Relaxed structures from a DFT study of SiH3SiH2SiH2 adsorbed on Si-terminated NiSi2(111)

They can include metastable forms and reference structures, such as a clean host or a free molecule. Learned potentials proposed many of the starting structures, and made any amorphous part.

A slab (H7Ni36Si75), relaxed in rev-vdW-DF2 with the first 54 atoms held:
118
Lattice="11.5344 0 0 -5.7672 9.9891 0 0 0 30" pbc="T T F"
Si 0 2.22 6
Si 3.845 2.22 6
Si 7.69 2.22 6
Si -1.922 5.55 6
Si 1.922 5.55 6
Si 5.767 5.55 6
Si -3.845 8.879 6
Si 0 8.879 6
Si 3.845 8.879 6
Ni 1.922 1.11 6.785
Ni 5.767 1.11 6.785
Ni 9.612 1.11 6.785
Ni 0 4.44 6.785
Ni 3.845 4.44 6.785
Ni 7.69 4.44 6.785
Ni -1.922 7.769 6.785
Ni 1.922 7.769 6.785
Ni 5.767 7.769 6.785
Si 0 0 7.57
Si 3.845 0 7.57
Si 7.69 0 7.57
Si -1.922 3.33 7.57
Si 1.922 3.33 7.57
Si 5.767 3.33 7.57
Si -3.845 6.659 7.57
Si 0 6.659 7.57
Si 3.845 6.659 7.57
Si 1.922 1.11 9.139
Si 5.767 1.11 9.139
Si 9.612 1.11 9.139
Si 0 4.44 9.139
Si 3.845 4.44 9.139
Si 7.69 4.44 9.139
Si -1.922 7.769 9.139
Si 1.922 7.769 9.139
Si 5.767 7.769 9.139
Ni 0 0 9.924
Ni 3.845 0 9.924
Ni 7.69 0 9.924
Ni -1.922 3.33 9.924
Ni 1.922 3.33 9.924
Ni 5.767 3.33 9.924
Ni -3.845 6.659 9.924
Ni 0 6.659 9.924
Ni 3.845 6.659 9.924
Si 0 2.22 10.709
Si 3.845 2.22 10.709
Si 7.69 2.22 10.709
Si -1.922 5.55 10.709
Si 1.922 5.55 10.709
Si 5.767 5.55 10.709
Si -3.845 8.879 10.709
Si 0 8.879 10.709
Si 3.845 8.879 10.709
Si -1.886 3.309 12.263
Si 1.959 3.311 12.274
Si 5.799 3.309 12.274
Si -3.811 6.641 12.275
Si 0.033 6.642 12.274
Si 3.878 6.64 12.276
Si -5.732 9.968 12.274
Si -1.889 9.971 12.277
Si 1.954 9.97 12.272
Ni 0.034 2.2 13.058
Ni 3.882 2.198 13.071
Ni 7.734 2.203 13.054
Ni -1.886 5.519 13.055
Ni 1.953 5.528 13.062
Ni 5.806 5.525 13.059
Ni -3.807 8.86 13.068
Ni 0.035 8.861 13.069
Ni 3.878 8.865 13.057
Si 1.958 1.09 13.843
Si 5.814 1.093 13.834
Si -1.883 7.738 13.831
Si 5.799 7.746 13.846
Si 9.652 1.09 13.855
Si 0.038 4.415 13.857
Si 3.882 4.422 13.855
Si 7.728 4.416 13.854
Si 1.964 7.747 13.852
Si 0.058 2.187 15.438
Si 7.75 2.19 15.432
Si -1.867 5.511 15.436
Si 1.973 5.515 15.448
Si 5.824 5.512 15.445
Si 3.895 8.854 15.44
Si 3.901 2.195 15.468
Si -3.796 8.841 15.465
Si 0.055 8.848 15.462
Ni 1.97 1.08 16.135
Ni 5.839 1.09 16.118
Ni -1.869 7.717 16.113
Ni 5.807 7.733 16.147
Ni 9.67 1.082 16.163
Ni 0.055 4.403 16.166
Ni 3.898 4.416 16.164
Ni 7.747 4.404 16.16
Ni 1.981 7.736 16.159
Si -1.869 3.299 16.874
Si 1.977 3.286 16.902
Si 5.825 3.29 16.9
Si -3.789 6.633 16.887
Si 0.045 6.632 16.892
Si 3.897 6.63 16.878
Si -5.707 9.96 16.894
Si -1.861 9.95 16.883
Si 1.972 9.966 16.892
Si -1.664 9.848 19.219
H -1.77 5.827 19.336
H -4.604 8.677 19.38
H -0.31 9.259 19.495
H 4.076 1.26 19.758
Si -3.351 8.518 20.187
H 7.588 5.372 20.322
Si -2.741 6.252 20.391
H -3.644 9.046 21.559
H -2.087 6.064 21.724

A slab (H7Ni36Si75), relaxed in rev-vdW-DF2 with the first 54 atoms held:
118
Lattice="11.5344 0 0 -5.7672 9.9891 0 0 0 30" pbc="T T F"
Si 0 2.22 6
Si 3.845 2.22 6
Si 7.69 2.22 6
Si -1.922 5.55 6
Si 1.922 5.55 6
Si 5.767 5.55 6
Si -3.845 8.879 6
Si 0 8.879 6
Si 3.845 8.879 6
Ni 1.922 1.11 6.785
Ni 5.767 1.11 6.785
Ni 9.612 1.11 6.785
Ni 0 4.44 6.785
Ni 3.845 4.44 6.785
Ni 7.69 4.44 6.785
Ni -1.922 7.769 6.785
Ni 1.922 7.769 6.785
Ni 5.767 7.769 6.785
Si 0 0 7.57
Si 3.845 0 7.57
Si 7.69 0 7.57
Si -1.922 3.33 7.57
Si 1.922 3.33 7.57
Si 5.767 3.33 7.57
Si -3.845 6.659 7.57
Si 0 6.659 7.57
Si 3.845 6.659 7.57
Si 1.922 1.11 9.139
Si 5.767 1.11 9.139
Si 9.612 1.11 9.139
Si 0 4.44 9.139
Si 3.845 4.44 9.139
Si 7.69 4.44 9.139
Si -1.922 7.769 9.139
Si 1.922 7.769 9.139
Si 5.767 7.769 9.139
Ni 0 0 9.924
Ni 3.845 0 9.924
Ni 7.69 0 9.924
Ni -1.922 3.33 9.924
Ni 1.922 3.33 9.924
Ni 5.767 3.33 9.924
Ni -3.845 6.659 9.924
Ni 0 6.659 9.924
Ni 3.845 6.659 9.924
Si 0 2.22 10.709
Si 3.845 2.22 10.709
Si 7.69 2.22 10.709
Si -1.922 5.55 10.709
Si 1.922 5.55 10.709
Si 5.767 5.55 10.709
Si -3.845 8.879 10.709
Si 0 8.879 10.709
Si 3.845 8.879 10.709
Si -1.89 3.309 12.274
Si 1.959 3.309 12.263
Si 5.803 3.311 12.274
Si -3.812 6.64 12.276
Si 0.034 6.641 12.275
Si 3.878 6.642 12.274
Si -5.736 9.97 12.272
Si -1.887 9.968 12.274
Si 1.956 9.971 12.277
Ni 0.044 2.204 13.054
Ni 3.879 2.201 13.058
Ni 7.726 2.198 13.071
Ni -1.883 5.526 13.059
Ni 1.959 5.519 13.055
Ni 5.798 5.528 13.062
Ni -3.812 8.865 13.057
Ni 0.038 8.86 13.068
Ni 3.88 8.861 13.069
Si 5.803 1.09 13.843
Si 9.659 1.093 13.834
Si -1.891 7.746 13.846
Si 1.962 7.738 13.831
Si 1.962 1.09 13.855
Si 0.039 4.416 13.854
Si 3.883 4.415 13.857
Si 7.727 4.422 13.855
Si 5.809 7.747 13.852
Si 0.06 2.191 15.432
Si 3.903 2.188 15.438
Si -1.865 5.513 15.445
Si 1.978 5.512 15.436
Si 5.818 5.516 15.448
Si -3.794 8.854 15.44
Si 7.746 2.195 15.468
Si 0.049 8.841 15.465
Si 3.9 8.848 15.462
Ni 5.815 1.08 16.135
Ni 9.684 1.09 16.117
Ni -1.883 7.733 16.147
Ni 1.976 7.717 16.113
Ni 1.981 1.082 16.163
Ni 0.058 4.405 16.161
Ni 3.9 4.404 16.166
Ni 7.743 4.416 16.164
Ni 5.826 7.736 16.159
Si -1.865 3.29 16.9
Si 1.976 3.299 16.874
Si 5.822 3.286 16.902
Si -3.792 6.63 16.878
Si 0.056 6.633 16.888
Si 3.89 6.633 16.892
Si -5.717 9.966 16.892
Si -1.862 9.96 16.894
Si 1.984 9.951 16.883
Si 2.183 9.852 19.219
H 2.086 5.83 19.335
H -0.753 8.669 19.38
H 3.539 9.267 19.494
H 7.92 1.264 19.755
Si 0.5 8.517 20.188
H -0.08 5.369 20.339
Si 1.122 6.255 20.396
H 0.205 9.046 21.56
H 1.787 6.074 21.724

A slab (H7Ni36Si75), relaxed in rev-vdW-DF2 with the first 54 atoms held:
118
Lattice="11.5344 0 0 -5.7672 9.9891 0 0 0 30" pbc="T T F"
Si 0 2.22 6
Si 3.845 2.22 6
Si 7.69 2.22 6
Si -1.922 5.55 6
Si 1.922 5.55 6
Si 5.767 5.55 6
Si -3.845 8.879 6
Si 0 8.879 6
Si 3.845 8.879 6
Ni 1.922 1.11 6.785
Ni 5.767 1.11 6.785
Ni 9.612 1.11 6.785
Ni 0 4.44 6.785
Ni 3.845 4.44 6.785
Ni 7.69 4.44 6.785
Ni -1.922 7.769 6.785
Ni 1.922 7.769 6.785
Ni 5.767 7.769 6.785
Si 0 0 7.57
Si 3.845 0 7.57
Si 7.69 0 7.57
Si -1.922 3.33 7.57
Si 1.922 3.33 7.57
Si 5.767 3.33 7.57
Si -3.845 6.659 7.57
Si 0 6.659 7.57
Si 3.845 6.659 7.57
Si 1.922 1.11 9.139
Si 5.767 1.11 9.139
Si 9.612 1.11 9.139
Si 0 4.44 9.139
Si 3.845 4.44 9.139
Si 7.69 4.44 9.139
Si -1.922 7.769 9.139
Si 1.922 7.769 9.139
Si 5.767 7.769 9.139
Ni 0 0 9.924
Ni 3.845 0 9.924
Ni 7.69 0 9.924
Ni -1.922 3.33 9.924
Ni 1.922 3.33 9.924
Ni 5.767 3.33 9.924
Ni -3.845 6.659 9.924
Ni 0 6.659 9.924
Ni 3.845 6.659 9.924
Si 0 2.22 10.709
Si 3.845 2.22 10.709
Si 7.69 2.22 10.709
Si -1.922 5.55 10.709
Si 1.922 5.55 10.709
Si 5.767 5.55 10.709
Si -3.845 8.879 10.709
Si 0 8.879 10.709
Si 3.845 8.879 10.709
Si -1.888 3.31 12.274
Si 1.955 3.309 12.277
Si 5.8 3.311 12.275
Si -3.812 6.643 12.263
Si 0.035 6.639 12.272
Si 3.877 6.639 12.275
Si -5.735 9.972 12.274
Si -1.89 9.972 12.274
Si 1.956 9.969 12.276
Ni 0.037 2.2 13.071
Ni 3.879 2.2 13.068
Ni 7.727 2.204 13.06
Ni -1.893 5.534 13.053
Ni 1.957 5.526 13.069
Ni 5.811 5.535 13.055
Ni -3.81 8.855 13.059
Ni 0.031 8.854 13.057
Ni 3.884 8.855 13.062
Si 1.961 1.084 13.844
Si 5.81 1.084 13.845
Si 0.029 4.422 13.833
Si 3.891 4.423 13.83
Si 9.647 1.085 13.856
Si 7.728 4.42 13.853
Si -1.887 7.748 13.855
Si 5.807 7.749 13.857
Si 1.959 7.751 13.854
Si 7.75 2.192 15.445
Si -1.872 5.521 15.432
Si 5.828 5.521 15.436
Si 0.053 8.838 15.44
Si 3.904 8.843 15.448
Si -3.791 8.851 15.438
Si 0.049 2.184 15.468
Si 3.91 2.183 15.463
Si 1.978 5.516 15.464
Ni 1.981 1.07 16.136
Ni 5.835 1.065 16.145
Ni 0.036 4.416 16.117
Ni 3.92 4.414 16.112
Ni 9.662 1.07 16.165
Ni 7.747 4.411 16.16
Ni -1.872 7.738 16.163
Ni 1.978 7.739 16.161
Ni 5.827 7.739 16.166
Si -1.863 3.305 16.9
Si 1.981 3.305 16.883
Si 5.818 3.296 16.886
Si -3.79 6.627 16.874
Si 0.049 6.619 16.894
Si 3.9 6.617 16.894
Si -5.702 9.964 16.901
Si -1.873 9.962 16.892
Si 1.976 9.954 16.879
Si 1.964 3.552 19.216
H 5.506 5.46 19.334
H 4.443 1.586 19.375
H 1.806 5.022 19.481
H 0.763 2.838 19.762
Si 3.957 2.751 20.184
H 6.983 3.797 20.317
Si 5.619 4.407 20.388
H 3.647 2.232 21.557
H 5.459 5.068 21.721

A slab (H7Ni36Si75), relaxed in rev-vdW-DF2 with the first 54 atoms held:
118
Lattice="11.5344 0 0 -5.7672 9.9891 0 0 0 30" pbc="T T F"
Si 0 2.22 6
Si 3.845 2.22 6
Si 7.69 2.22 6
Si -1.922 5.55 6
Si 1.922 5.55 6
Si 5.767 5.55 6
Si -3.845 8.879 6
Si 0 8.879 6
Si 3.845 8.879 6
Ni 1.922 1.11 6.785
Ni 5.767 1.11 6.785
Ni 9.612 1.11 6.785
Ni 0 4.44 6.785
Ni 3.845 4.44 6.785
Ni 7.69 4.44 6.785
Ni -1.922 7.769 6.785
Ni 1.922 7.769 6.785
Ni 5.767 7.769 6.785
Si 0 0 7.57
Si 3.845 0 7.57
Si 7.69 0 7.57
Si -1.922 3.33 7.57
Si 1.922 3.33 7.57
Si 5.767 3.33 7.57
Si -3.845 6.659 7.57
Si 0 6.659 7.57
Si 3.845 6.659 7.57
Si 1.922 1.11 9.139
Si 5.767 1.11 9.139
Si 9.612 1.11 9.139
Si 0 4.44 9.139
Si 3.845 4.44 9.139
Si 7.69 4.44 9.139
Si -1.922 7.769 9.139
Si 1.922 7.769 9.139
Si 5.767 7.769 9.139
Ni 0 0 9.924
Ni 3.845 0 9.924
Ni 7.69 0 9.924
Ni -1.922 3.33 9.924
Ni 1.922 3.33 9.924
Ni 5.767 3.33 9.924
Ni -3.845 6.659 9.924
Ni 0 6.659 9.924
Ni 3.845 6.659 9.924
Si 0 2.22 10.709
Si 3.845 2.22 10.709
Si 7.69 2.22 10.709
Si -1.922 5.55 10.709
Si 1.922 5.55 10.709
Si 5.767 5.55 10.709
Si -3.845 8.879 10.709
Si 0 8.879 10.709
Si 3.845 8.879 10.709
Si -1.888 3.31 12.274
Si 1.953 3.31 12.274
Si 5.798 3.309 12.263
Si -3.812 6.641 12.275
Si 0.034 6.64 12.276
Si 3.879 6.642 12.275
Si -5.733 9.971 12.277
Si -1.891 9.969 12.274
Si 1.958 9.969 12.272
Ni 0.036 2.198 13.071
Ni 3.883 2.201 13.059
Ni 7.718 2.202 13.053
Ni -1.89 5.525 13.06
Ni 1.963 5.528 13.062
Ni 5.802 5.519 13.055
Ni -3.81 8.859 13.068
Ni 0.038 8.865 13.057
Ni 3.882 8.861 13.069
Si 1.964 1.09 13.844
Si 9.642 1.093 13.832
Si -1.878 7.746 13.845
Si 5.805 7.738 13.83
Si 5.804 1.09 13.855
Si 0.04 4.422 13.856
Si 3.882 4.416 13.857
Si 7.727 4.416 13.853
Si 1.957 7.747 13.854
Si 3.897 2.187 15.438
Si 7.74 2.191 15.432
Si -1.867 5.512 15.445
Si 1.983 5.517 15.448
Si 5.823 5.511 15.436
Si 0.062 8.854 15.44
Si 0.056 2.195 15.468
Si -3.781 8.841 15.463
Si 3.902 8.847 15.464
Ni 1.986 1.079 16.136
Ni 9.651 1.091 16.117
Ni -1.849 7.733 16.145
Ni 5.827 7.717 16.112
Ni 5.82 1.082 16.163
Ni 0.06 4.416 16.165
Ni 3.901 4.403 16.166
Ni 7.743 4.405 16.16
Ni 1.976 7.737 16.161
Si -1.872 3.291 16.9
Si 1.977 3.286 16.901
Si 5.823 3.299 16.874
Si -3.79 6.632 16.885
Si 0.058 6.63 16.879
Si 3.91 6.633 16.894
Si -5.717 9.951 16.882
Si -1.873 9.96 16.892
Si 1.982 9.967 16.894
Si 5.594 9.838 19.216
H 5.725 5.815 19.321
H -2.994 8.686 19.369
H 4.244 9.236 19.478
H -0.159 1.246 19.763
Si -4.244 8.515 20.178
H 7.911 5.374 20.29
Si 6.698 6.244 20.372
H -3.952 9.043 21.551
H 6.054 6.042 21.708

A slab (H7Ni36Si75), relaxed in rev-vdW-DF2 with the first 54 atoms held:
118
Lattice="11.5344 0 0 -5.7672 9.9891 0 0 0 30" pbc="T T F"
Si 0 2.22 6
Si 3.845 2.22 6
Si 7.69 2.22 6
Si -1.922 5.55 6
Si 1.922 5.55 6
Si 5.767 5.55 6
Si -3.845 8.879 6
Si 0 8.879 6
Si 3.845 8.879 6
Ni 1.922 1.11 6.785
Ni 5.767 1.11 6.785
Ni 9.612 1.11 6.785
Ni 0 4.44 6.785
Ni 3.845 4.44 6.785
Ni 7.69 4.44 6.785
Ni -1.922 7.769 6.785
Ni 1.922 7.769 6.785
Ni 5.767 7.769 6.785
Si 0 0 7.57
Si 3.845 0 7.57
Si 7.69 0 7.57
Si -1.922 3.33 7.57
Si 1.922 3.33 7.57
Si 5.767 3.33 7.57
Si -3.845 6.659 7.57
Si 0 6.659 7.57
Si 3.845 6.659 7.57
Si 1.922 1.11 9.139
Si 5.767 1.11 9.139
Si 9.612 1.11 9.139
Si 0 4.44 9.139
Si 3.845 4.44 9.139
Si 7.69 4.44 9.139
Si -1.922 7.769 9.139
Si 1.922 7.769 9.139
Si 5.767 7.769 9.139
Ni 0 0 9.924
Ni 3.845 0 9.924
Ni 7.69 0 9.924
Ni -1.922 3.33 9.924
Ni 1.922 3.33 9.924
Ni 5.767 3.33 9.924
Ni -3.845 6.659 9.924
Ni 0 6.659 9.924
Ni 3.845 6.659 9.924
Si 0 2.22 10.709
Si 3.845 2.22 10.709
Si 7.69 2.22 10.709
Si -1.922 5.55 10.709
Si 1.922 5.55 10.709
Si 5.767 5.55 10.709
Si -3.845 8.879 10.709
Si 0 8.879 10.709
Si 3.845 8.879 10.709
Si -1.887 3.315 12.268
Si 1.958 3.312 12.271
Si 5.799 3.311 12.271
Si -3.814 6.638 12.275
Si 0.036 6.636 12.276
Si 3.877 6.64 12.271
Si -5.731 9.973 12.267
Si -1.891 9.974 12.276
Si 1.952 9.971 12.267
Ni 3.879 8.867 13.048
Ni 0.035 2.202 13.059
Ni 3.88 2.208 13.077
Ni 7.73 2.201 13.056
Ni -1.887 5.529 13.071
Ni 1.964 5.525 13.076
Ni 5.796 5.525 13.072
Ni -3.811 8.857 13.062
Ni 0.034 8.857 13.061
Si 1.958 1.087 13.848
Si 5.807 1.089 13.841
Si 9.653 1.091 13.846
Si 1.963 7.749 13.845
Si 5.801 7.749 13.841
Si 0.039 4.417 13.858
Si 3.883 4.419 13.894
Si 7.727 4.417 13.851
Si -1.886 7.748 13.859
Si 0.049 2.184 15.432
Si 7.759 2.177 15.426
Si 5.824 5.52 15.445
Si -3.79 8.842 15.442
Si 0.051 8.842 15.441
Si 3.897 8.872 15.412
Si 3.896 2.2 15.457
Si -1.867 5.516 15.456
Si 1.981 5.51 15.456
Ni 1.978 1.077 16.148
Ni 5.821 1.078 16.136
Ni 1.979 7.739 16.145
Ni 5.816 7.74 16.139
Ni 9.67 1.079 16.158
Ni 0.063 4.404 16.164
Ni 7.739 4.402 16.155
Ni -1.869 7.732 16.163
Ni 3.906 4.416 16.27
Si -1.868 3.298 16.892
Si 1.945 3.267 16.923
Si 5.861 3.267 16.887
Si -3.795 6.629 16.916
Si 0.054 6.63 16.91
Si 3.897 6.69 16.869
Si -1.867 9.945 16.89
Si -5.711 9.955 16.883
Si 1.972 9.957 16.885
Si 4.039 4.551 18.639
H 5.179 5.459 19.052
H 2.795 5.186 19.215
H 4.033 1.341 19.29
H 7.565 1.796 19.301
Si 4.51 2.61 19.931
Si 6.819 2.513 20.382
H 7.354 3.904 20.491
H 3.764 2.775 21.224
H 7.066 1.8 21.674

A slab (H7Ni36Si75), relaxed in rev-vdW-DF2 with the first 54 atoms held:
118
Lattice="11.5344 0 0 -5.7672 9.9891 0 0 0 30" pbc="T T F"
Si 0 2.22 6
Si 3.845 2.22 6
Si 7.69 2.22 6
Si -1.922 5.55 6
Si 1.922 5.55 6
Si 5.767 5.55 6
Si -3.845 8.879 6
Si 0 8.879 6
Si 3.845 8.879 6
Ni 1.922 1.11 6.785
Ni 5.767 1.11 6.785
Ni 9.612 1.11 6.785
Ni 0 4.44 6.785
Ni 3.845 4.44 6.785
Ni 7.69 4.44 6.785
Ni -1.922 7.769 6.785
Ni 1.922 7.769 6.785
Ni 5.767 7.769 6.785
Si 0 0 7.57
Si 3.845 0 7.57
Si 7.69 0 7.57
Si -1.922 3.33 7.57
Si 1.922 3.33 7.57
Si 5.767 3.33 7.57
Si -3.845 6.659 7.57
Si 0 6.659 7.57
Si 3.845 6.659 7.57
Si 1.922 1.11 9.139
Si 5.767 1.11 9.139
Si 9.612 1.11 9.139
Si 0 4.44 9.139
Si 3.845 4.44 9.139
Si 7.69 4.44 9.139
Si -1.922 7.769 9.139
Si 1.922 7.769 9.139
Si 5.767 7.769 9.139
Ni 0 0 9.924
Ni 3.845 0 9.924
Ni 7.69 0 9.924
Ni -1.922 3.33 9.924
Ni 1.922 3.33 9.924
Ni 5.767 3.33 9.924
Ni -3.845 6.659 9.924
Ni 0 6.659 9.924
Ni 3.845 6.659 9.924
Si 0 2.22 10.709
Si 3.845 2.22 10.709
Si 7.69 2.22 10.709
Si -1.922 5.55 10.709
Si 1.922 5.55 10.709
Si 5.767 5.55 10.709
Si -3.845 8.879 10.709
Si 0 8.879 10.709
Si 3.845 8.879 10.709
Si -1.895 3.303 12.286
Si 1.949 3.316 12.273
Si 5.803 3.309 12.276
Si -3.793 6.625 12.266
Si 3.883 6.643 12.274
Si 0.048 6.662 12.285
Si -5.74 9.964 12.273
Si -1.888 9.968 12.273
Si 1.959 9.977 12.282
Ni 3.874 2.201 13.043
Ni 5.819 5.531 13.045
Ni -3.809 8.835 13.029
Ni 0.035 2.195 13.058
Ni 7.703 2.198 13.101
Ni -1.857 5.527 13.055
Ni 1.967 5.532 13.061
Ni 0.036 8.897 13.102
Ni 3.88 8.857 13.064
Si 1.957 1.068 13.795
Si 3.899 4.425 13.821
Si 7.747 4.428 13.834
Si -1.875 7.742 13.839
Si 5.798 7.744 13.844
Si 5.789 1.114 13.937
Si 9.643 1.084 13.861
Si 0.064 4.407 13.861
Si 1.967 7.754 13.86
Si 3.838 2.211 15.394
Si -1.802 5.492 15.429
Si 5.859 5.532 15.427
Si -3.837 8.778 15.385
Si 0.044 2.155 15.455
Si 7.711 2.184 15.511
Si 2.015 5.534 15.461
Si 0.071 8.879 15.494
Si 3.9 8.85 15.456
Ni 1.966 0.999 16.063
Ni 3.956 4.411 16.107
Ni 7.807 4.423 16.117
Ni -1.842 7.703 16.135
Ni 9.641 1.077 16.167
Ni 0.127 4.376 16.171
Ni 5.807 7.721 16.163
Ni 1.976 7.757 16.168
Ni 5.724 1.146 16.317
Si 2.035 3.239 16.89
Si -1.814 3.307 16.909
Si -3.772 6.64 16.877
Si 0.077 6.591 16.909
Si 3.902 6.608 16.917
Si -5.708 9.947 16.915
Si -1.951 9.857 16.855
Si 5.885 3.425 17.019
Si 1.991 9.952 16.978
Si 4.9 1.444 18.45
H -1.851 9.935 18.484
Si 2.908 2.676 18.986
Si 6.565 4.027 19.247
H 6.532 5.524 19.235
H 7.962 3.537 19.453
H 5.705 0.952 19.615
H 2.032 1.753 19.782
H 3.261 3.866 19.821
H 5.729 3.565 20.402
